Relaxed surfaces of CaSb10O10S6 (C2/c)

Miller indices refer to the conventional cell with roughly a = 25.4 Å, b = 5.7 Å, c = 16.9 Å, beta = 117.6°. A slab's termination, or an adsorbate's site, needn't be the most stable one. Unless it was free, the lattice is the bulk crystal's, which may come from another functional.

A (001) slab with CO added as an adsorbate (CCa4O41S24Sb40), relaxed in HSE06+D4 with the first 54 atoms held:
110
Lattice="11.4423 0 0 -2.8606 12.8008 0 0 0 29.6526" pbc="T T F"
S 0.491 9.258 5.624
S 6.212 9.258 5.624
O 1.86 5.977 6.322
O 7.582 5.977 6.322
Sb 2.579 9.089 6.8
Sb 8.301 9.089 6.8
Sb 0.069 7.089 6.965
Sb 5.79 7.089 6.965
Sb 2.11 4.425 7.401
Sb 7.831 4.425 7.401
O 1.52 7.989 8.083
O 7.241 7.989 8.083
O 3.65 5.038 8.505
O 9.371 5.038 8.505
O -1.22 7.915 8.57
O 4.502 7.915 8.57
O 0.804 5.327 8.695
O 6.525 5.327 8.695
S 4.603 1.287 8.778
S 10.324 1.287 8.778
S 2.438 10.68 8.792
S 8.159 10.68 8.792
Sb -2.061 12.792 8.805
Sb 3.66 12.792 8.805
Sb -0.638 4.364 9.779
Sb 5.083 4.364 9.779
Ca 2.567 6.847 9.778
Ca 8.288 6.847 9.778
Sb -0.638 9.33 9.776
Sb 5.083 9.33 9.776
S 2.447 2.926 10.717
S 8.168 2.926 10.717
O 0.661 8.167 10.847
O 6.383 8.167 10.847
O -1.254 5.868 10.919
O 4.467 5.868 10.919
O 3.683 8.653 11.089
O 9.404 8.653 11.089
S -1.412 12.19 11.423
S 4.309 12.19 11.423
Sb 3.378 0.767 11.565
Sb 9.099 0.767 11.565
O 1.459 5.702 11.626
O 7.18 5.702 11.626
Sb -0.038 6.875 12.202
Sb 5.683 6.875 12.202
Sb 2.541 9.707 12.307
Sb 8.262 9.707 12.307
Sb 2.213 4.242 12.819
Sb 7.934 4.242 12.819
S -0.094 3.396 13.184
S 5.628 3.396 13.184
O 1.889 8.066 13.296
O 7.61 8.066 13.296
O -1.905 9.618 13.838
O 3.826 9.617 13.826
S 2.846 1.481 13.97
S 8.574 1.501 13.966
Sb 0.488 0.806 14.203
Sb 6.237 0.776 14.204
Sb 3.153 8.058 14.883
Sb 8.821 8.069 14.918
Sb -0.193 10.914 14.856
Sb 5.587 10.897 14.889
O -1.721 12.036 15.376
O 4.036 12.032 15.369
Sb 4.903 4.05 15.7
Sb -0.837 4.112 15.787
S 6.975 5.366 15.934
S 1.328 5.314 16.005
O 1.872 9.089 15.97
O 7.571 9.176 15.954
O -0.84 9.591 16.22
O 4.894 9.598 16.213
O 0.954 11.837 16.236
O 6.703 11.906 16.245
S 0.224 1.988 16.362
S 5.99 1.966 16.352
Sb 3.4 0.682 17.223
Sb 0.439 8.418 17.242
Ca 2.941 10.924 17.192
Sb 9.038 0.663 17.293
Ca 8.636 10.963 17.265
Sb 6.243 8.511 17.384
S 4.073 3.725 18.245
S 9.869 3.877 18.233
S 3.148 7.084 18.226
S 8.783 7.289 18.183
Sb 7.794 5.158 18.314
O 4.725 12.514 18.347
O -1.029 12.696 18.31
Sb 2.025 4.936 18.375
O 1.055 9.807 18.481
O 6.773 9.986 18.514
O 1.882 12.743 18.522
O 10.45 0.038 18.608
O 3.982 9.824 18.944
O -1.69 10.074 19.098
Sb 0.548 0.935 19.38
Sb 6.258 0.601 19.609
Sb 0.013 10.74 19.933
Sb 5.395 10.777 20.049
Sb 3.058 8.611 20.221
Sb 8.727 9.277 20.641
O 3.603 11.855 20.684
O -2.061 12.281 20.78
S 5.148 8.517 21.322
C 8.52 11.437 21.387
S -0.47 8.913 21.531
O 7.701 11.794 22.179
